Relaxed structures: amorphous Si47Ta38Y15 oxynitride with 40% N

A learned potential made each cell by melting and quenching, and set its density. DFT then relaxed only the atoms.

A cell of the glass (N21O30Si14Ta11Y4), relaxed in r2SCAN:
80
Lattice="10.3141 0 0 0 10.3141 0 0 0 10.3141" pbc="T T T"
N 0.275 2.408 0.026
N 7.555 2.696 0.049
N 2.58 0.742 0.273
Ta 4.164 2.042 0.417
O 0.856 5.068 0.524
O 6.376 6.714 0.51
O 2.632 8.107 0.578
Ta 9.053 9.014 0.608
O 7.053 9.117 0.605
O 9.636 7.203 0.925
Ta 9.061 2.431 1.227
Y 6.53 4.596 1.254
O 8.778 4.583 1.353
Si 10.008 5.702 1.466
Ta 3.24 9.625 1.49
O 9.143 0.528 1.681
N 4.665 0.674 1.793
O 5.056 3.103 1.88
Ta 6.549 7.844 2.054
N 4.817 8.452 2.476
O 8.219 8.514 2.794
O 10.043 2.828 3.061
N 0.038 5.796 3.129
O 2.28 9.984 3.098
O 7.417 1.88 3.166
O 6.634 6.016 3.15
Ta 5.589 1.579 3.351
O 2.474 3.81 3.699
Y 9.048 0.476 4.017
Ta 0.669 4.236 4.006
Si 4.78 8.718 4.17
O 0.322 8.789 4.216
Si 1.876 9.162 4.463
Y 9.21 7.225 4.572
N 5.628 10.211 4.589
N 4.914 2.708 4.729
Si 6.056 6.116 4.747
N 3.216 8.131 4.687
N 4.502 5.605 5.017
N 6.063 7.817 4.954
Ta 3.585 3.807 5.353
O 2.022 5.616 5.503
O 8.261 9.265 5.541
Si 3.263 6.652 5.63
O 7.229 5.432 5.686
N 10.083 4.287 5.762
Si 6.626 9.282 5.77
O 9.579 1.412 5.935
O 1.714 10.017 5.851
N 2.112 2.356 5.979
O 10.112 6.943 6.649
Si 2.366 0.861 6.819
Ta 0.408 2.66 6.774
O 3.556 7.156 7.137
O 3.838 0.396 7.224
Si 10.146 5.363 7.156
Si 7.198 5.146 7.346
O 3.916 4.078 7.351
N 6.343 9.513 7.436
O 6.823 3.556 7.693
Y 10.113 9.174 7.669
O 8.697 5.247 7.899
N 1.188 1.086 8.047
N 6.368 6.44 8.046
N 0.736 4.263 8.168
Si 5.049 10.303 8.245
O 1.595 8.37 8.37
Si 3.815 4.373 8.917
Ta 3.168 7.683 8.966
Ta 6.545 7.984 8.99
O 8.473 8.364 9.047
Si 6.435 2.79 9.085
N 5.352 1.443 9.153
N 4.663 8.94 9.26
O 3.536 5.867 9.448
O 5.291 3.925 9.689
Si 1.071 0.931 9.753
Si 1.15 3.848 9.782
N 2.809 3.361 9.869
N 0.009 9.929 9.914

A cell of the glass (N20O31Si13Ta11Y5), relaxed in r2SCAN:
80
Lattice="10.3229 0 0 0 10.3229 0 0 0 10.3229" pbc="T T T"
O 7.452 3.565 0.057
O 1.166 1.886 0.205
O 2.586 9.405 0.268
Si 0.087 4.178 0.577
N 1.759 4.522 0.636
O 9.795 5.67 0.963
O 3.062 6.976 1.036
Y 3.24 2.528 1.224
Ta 6.235 7.663 1.341
O 4.874 8.982 1.297
N 9.615 0.141 1.547
Si 0.215 1.56 1.534
Si 3.311 8.554 1.468
N 9.589 3.042 1.628
Si 7.859 3.454 1.651
Si 2.641 5.501 1.743
O 3.876 4.49 2.126
N 8.013 7.871 2.181
O 7.711 4.942 2.404
N 6.67 2.6 2.476
Ta 9.115 6.344 2.635
O 5.448 6.702 2.627
N 1.507 1.517 2.708
O 0.087 8.062 2.907
N 2.644 9.004 2.99
Ta 8.911 9.592 3.101
N 4.254 1.135 3.192
N 1.9 6.072 3.16
O 7.101 10.221 3.203
Si 2.745 0.411 3.488
Si 1.577 7.725 3.562
Ta 6.09 1.416 3.751
Y 5.485 4.802 3.761
N 9.753 0.662 4.37
Si 0.823 1.729 4.354
N 9.551 5.951 4.456
N 0.676 3.378 4.79
O 2.08 0.775 4.957
Ta 1.596 5.071 4.978
O 8.665 8.708 5.017
O 6.19 3.028 5.121
O 6.401 6.128 5.133
O 1.454 7.51 5.149
N 3.4 4.509 5.449
O 7.166 0.923 5.816
Ta 9.824 7.18 6.02
Ta 9.109 10.287 6.167
Y 9.223 4.173 6.256
Si 6.532 2.28 6.589
N 0.703 5.619 6.698
Si 6.718 6.381 6.665
O 0.072 9.026 6.771
O 9.956 1.591 6.918
N 8.388 6.329 6.964
Ta 3.681 3.659 7.148
N 4.938 2.107 7.245
O 5.682 5.244 7.434
N 7.633 3.099 7.562
N 5.978 7.688 7.589
N 2.069 2.873 7.722
O 8.058 9.563 7.773
O 3.234 10.301 7.97
O 3.131 7.473 8.448
Si 6.669 9.016 8.411
Si 4.46 0.964 8.456
Ta 0.598 2.044 8.573
O 3.526 4.96 8.609
Ta 4.792 6.47 8.64
O 5.694 10.26 8.627
O 0.695 0.097 8.846
Y 1.379 5.764 8.834
Ta 2.043 9.078 8.839
Si 8.298 2.965 9.111
N 9.938 3.801 9.188
O 0.592 7.84 9.25
O 8.884 1.465 9.414
O 4.116 1.736 9.812
Y 9.225 9.511 9.829
O 7.173 8.607 9.929
O 5.69 6.419 10.254

A cell of the glass (N21O30Si14Ta11Y4), relaxed in r2SCAN:
80
Lattice="10.3141 0 0 0 10.3141 0 0 0 10.3141" pbc="T T T"
O 4.255 9.45 0.149
O 4.583 2.816 0.21
Si 5.882 9.716 0.338
N 4.813 6.44 0.478
Ta 0.972 4.964 0.779
N 9.519 2.012 0.893
N 2.018 0.251 0.979
N 1.988 3.389 1.344
Ta 8.138 3.441 1.542
O 1.816 6.48 1.505
Si 3.715 3.142 1.575
O 9.061 7.435 1.714
Ta 0.941 1.589 1.782
O 6.96 4.974 1.794
Si 5.458 5.625 1.789
Ta 3.648 10.245 1.943
N 5.865 10.047 1.976
O 4.307 4.53 2.246
O 7.146 2.193 2.503
N 9.789 4.806 2.464
N 3.885 1.864 2.75
O 3.16 8.821 2.939
Si 9.205 6.484 2.965
Si 6.776 0.622 3.098
O 5.455 6.602 3.127
N 0.444 1.002 3.442
O 8.213 10.309 3.449
Y 2.991 6.669 3.47
Si 0.426 4.87 4.118
N 0.26 6.63 4.069
N 8.116 6.97 4.254
Si 9.544 0.286 4.401
Si 4.523 1.963 4.366
N 5.779 0.773 4.503
N 2.086 4.79 4.523
O 5.226 3.354 4.89
Ta 6.201 7.09 4.871
O 9.817 3.9 5.009
N 4.224 7.337 5.242
Si 9.552 7.533 5.176
N 9.85 9.181 5.305
O 3.35 1.611 5.427
O 9.094 1.45 5.492
O 6.608 8.782 5.786
O 6.243 5.525 5.928
Si 5.867 10.255 6.021
Si 2.336 4.914 6.187
Si 5.334 4.211 6.265
O 4.361 9.723 6.438
Ta 9.938 2.762 6.624
O 3.833 4.592 6.699
O 9.723 6.997 6.754
O 2.138 6.485 6.879
Ta 3.572 7.92 6.901
Ta 2.761 0.753 7.038
N 1.001 1.404 7.06
N 1.094 4.208 7.11
O 6.171 0.91 7.276
Y 0.042 9.402 7.504
O 5.935 3.523 7.617
O 8.932 4.432 7.645
N 2.244 9.217 7.556
O 8.911 1.912 8.07
Ta 0.324 5.726 8.067
O 3.772 1.568 8.418
O 4.621 7.381 8.413
Ta 5.508 2.126 8.883
O 0.506 7.615 9.017
Si 8.123 4.694 9.09
N 7.192 6.091 9.083
O 9.109 9.801 9.415
O 1.861 5.505 9.458
Si 5.814 6.909 9.538
Ta 8.487 1.246 9.705
N 6.563 0.774 9.881
N 9.641 5.224 9.874
N 7.52 3.302 9.968
Y 8.784 7.616 10.013
O 6.574 8.384 9.978
Y 2.686 7.602 10.063

A cell of the glass (N20O31Si13Ta11Y5), relaxed in r2SCAN:
80
Lattice="10.3229 0 0 0 10.3229 0 0 0 10.3229" pbc="T T T"
Y 1.667 4.158 0.011
O 2.773 2.221 0.249
Ta 2.09 9.928 0.193
O 9.933 7.389 0.617
N 3.397 5.445 0.726
Ta 6.591 3.063 0.844
O 6.116 9.565 1.127
O 8.964 9.78 1.133
N 7.75 4.86 1.338
Ta 9.71 1.39 1.395
N 0.065 3.367 1.425
N 3.498 0.15 1.58
N 5.066 2.499 1.556
Si 3.514 1.899 1.703
Si 9.93 8.578 1.724
O 1.12 9.171 1.74
N 8.049 2.215 1.914
O 4.244 7.941 1.97
Si 4.839 9.493 2.051
Ta 9.036 4.021 2.534
Ta 3.761 6.224 2.457
O 0.158 1.037 2.959
N 2.854 2.647 3.062
O 9.348 8.02 3.105
O 5.121 5.427 3.487
N 2.345 6.572 3.697
O 5.017 9.662 3.684
N 9.914 5.4 3.807
O 6.849 7.63 3.944
O 9.077 2.979 4.521
Ta 8.639 6.92 4.511
N 5.562 3.052 4.661
Y 2.871 9.066 4.741
Ta 3.545 2.556 4.773
Si 5.775 4.757 4.852
Y 0.521 1.511 5.022
Ta 1.209 5.682 4.965
O 0.558 9.664 4.979
N 7.448 5.188 5.061
Ta 6.34 9.009 5.142
O 2.707 0.878 5.16
O 6.754 0.553 5.401
N 2.385 3.861 5.646
Si 8.399 3.897 5.702
N 0.01 7.083 5.724
Si 6.179 2.005 5.877
O 8.128 8.464 5.872
O 4.811 5.164 6.132
N 4.729 8.529 6.108
O 9.667 4.451 6.637
O 2.372 6.158 6.597
Ta 0.259 8.779 6.619
O 4.791 1.766 6.716
N 7.451 2.837 6.722
Si 3.323 4.865 6.82
O 2.098 8.74 6.917
O 0.216 0.728 7.191
Ta 4.15 8.593 7.964
Si 9.846 4.565 8.285
Si 7.625 2.774 8.429
N 3.551 4.318 8.46
O 9.852 8.376 8.451
O 5.737 9.315 8.486
Si 10.314 1.48 8.607
O 0.421 3.108 8.557
Y 4.253 1.989 8.822
O 4.351 6.92 8.837
O 8.704 1.561 8.882
N 8.265 4.324 8.943
O 3.29 10.156 8.933
N 0.446 5.728 9.019
N 6.34 2.291 9.379
Si 0.349 7.346 9.473
Si 4.282 5.436 9.561
O 7.518 6.989 9.707
O 1.788 8.165 9.718
Y 7.43 9.084 9.869
N 0.609 0.763 10.018
O 5.838 4.96 9.985
Si 7.457 5.458 10.059

A cell of the glass (N21O32Si15Ta11Y4), relaxed in r2SCAN:
83
Lattice="10.442 0 0 0 10.442 0 0 0 10.442" pbc="T T T"
Y 6.193 2.597 0.032
N 3.325 9.987 0.369
N 1.234 1.931 0.573
Ta 1.148 5.705 0.556
Ta 6.46 6.256 0.585
O 10.14 7.03 0.76
O 4.262 2.352 1.026
O 6.216 4.566 1.013
Ta 2.731 8.237 1.23
Si 8.497 0.953 1.402
Ta 3.056 1.147 1.567
O 5.116 7.409 1.585
O 8.802 9.847 1.612
O 7.098 1.695 1.923
Si 0.631 2.588 2.073
N 0.795 4.334 2.129
O 2.305 6.35 2.099
O 1.298 8.984 2.106
O 7.652 6.547 2.254
N 9.473 1.996 2.418
Y 9.767 8.147 2.524
O 4.051 0.329 3.042
N 1.811 1.856 3.089
Si 5.319 7.671 3.205
O 6.433 8.852 3.437
O 7.287 4.175 3.525
O 3.828 8.271 3.578
Ta 7.936 2.391 3.694
Si 7.309 5.78 3.688
Ta 1.516 5.294 3.76
N 5.719 6.28 4.123
N 0.586 6.92 4.33
Si 3.749 9.771 4.287
N 7.011 1.02 4.434
Si 1.9 1.303 4.692
O 3.189 5.072 4.667
Si 6.605 9.886 4.718
O 8.4 6.236 4.789
O 2.252 10.11 4.79
N 0.329 4.474 5.186
O 0.42 1.551 5.392
N 5.03 9.781 5.508
O 3.047 1.953 5.598
O 7.815 9.284 5.631
O 8.305 3.032 5.737
Ta 4.763 5.491 5.75
Ta 10.066 6.215 5.816
O 5.506 3.441 6.051
O 4.306 7.252 6.332
Ta 10.271 2.952 6.508
Si 4.876 8.7 6.936
Y 4.446 1.503 7.048
N 6.36 5.477 7.068
O 9.235 7.63 7.105
Ta 7.075 3.625 7.152
Si 8.01 8.764 7.166
O 9 4.772 7.387
O 3.486 5.05 7.419
O 0.963 6.127 7.428
N 6.423 8.184 7.577
N 1.312 3.341 7.661
N 3.996 9.67 7.944
O 6.907 1.66 7.987
Si 1.882 4.898 7.998
N 9.697 1.882 8.125
Si 6.44 6.644 8.306
N 8.595 9.764 8.368
Si 8.352 0.943 8.596
O 3.065 1.458 8.821
O 4.988 3.543 8.845
N 1.214 10.218 8.913
Si 4.13 4.926 9.014
Si 8.763 5.033 9.036
Ta 1.068 1.717 9.086
O 7.656 3.822 9.131
Y 10.394 8.339 9.098
Si 2.952 10.2 9.12
N 5.168 6.241 9.437
N 7.803 6.443 9.44
N 2.498 4.91 9.638
O 10.151 4.858 9.821
O 8.196 1.269 10.238
N 1.939 7.5 10.198

A cell of the glass (N20O31Si13Ta11Y5), relaxed in r2SCAN:
80
Lattice="10.3229 0 0 0 10.3229 0 0 0 10.3229" pbc="T T T"
N 8.423 9.344 0.112
Y 4.834 2.665 0.366
Y 4.691 6.377 0.718
N 6.846 7.155 0.721
Si 9.893 8.649 0.676
Ta 7.425 0.49 1.026
N 8.26 4.784 0.968
Ta 2.625 9.812 1.021
O 9.009 1.514 1.191
O 0.755 9.579 1.331
O 3.105 1.302 1.414
Ta 10.221 5.419 1.402
N 9.523 7.27 1.608
O 6.74 2.423 1.707
O 0.17 3.443 1.761
O 4.2 4.191 2.046
N 3.583 8.494 2.027
Ta 8.513 3.154 2.133
Y 2.224 3.164 2.39
O 1.522 5.506 2.539
Ta 7.745 6.581 2.499
O 7.111 10.051 2.686
O 5.873 6.053 2.892
N 8.887 5.113 3.162
Ta 4.559 4.858 3.868
O 7.908 7.931 3.966
Ta 3.745 8.343 4.009
N 8.885 2.787 4.119
Si 1.54 5.989 4.149
Si 7.03 9.355 4.156
O 3.22 3.506 4.331
N 3.265 6.33 4.338
N 5.433 8.91 4.431
O 0.697 7.301 4.469
O 2.573 9.74 4.545
O 0.2 0.519 4.7
Si 9.315 4.423 4.687
O 0.653 4.711 4.823
Si 9.198 1.416 5.126
N 5.692 4.144 5.225
N 7.872 0.143 5.292
Si 1.536 0.093 5.598
N 8.415 5.34 5.788
Y 9.522 7.386 5.996
Si 6.775 5.083 6.176
O 5.955 6.529 6.35
N 2.188 1.399 6.431
Y 3.877 3.11 6.52
N 9.697 2.237 6.576
O 1.04 9.284 6.723
Si 7.448 10.097 6.926
N 3.562 7.902 6.984
Si 1.005 2.218 7.283
Si 4.718 6.743 7.391
O 8.077 8.673 7.387
O 5.837 10.078 7.374
O 1.793 3.655 7.545
O 3.898 5.276 7.603
N 0.882 6.648 7.599
O 6.726 4.47 7.684
Ta 2.105 8.251 8.021
N 7.724 1.056 8.051
Si 9.068 2.062 8.179
O 4.991 2.202 8.311
Si 6.014 0.96 8.504
O 0.294 1.739 8.728
O 5.514 7.243 8.794
Ta 2.244 5.071 8.886
N 8.469 6.532 8.881
Si 10.183 6.628 8.946
O 8.574 3.309 9.092
Ta 7.493 4.826 9.407
Ta 7.262 7.999 9.418
O 2.921 6.752 9.543
O 2.749 9.468 9.532
O 0.295 8.104 9.599
N 0.485 5.349 9.88
N 5.911 0.535 10.142
O 5.762 4.609 10.15
O 2.903 3.929 10.163
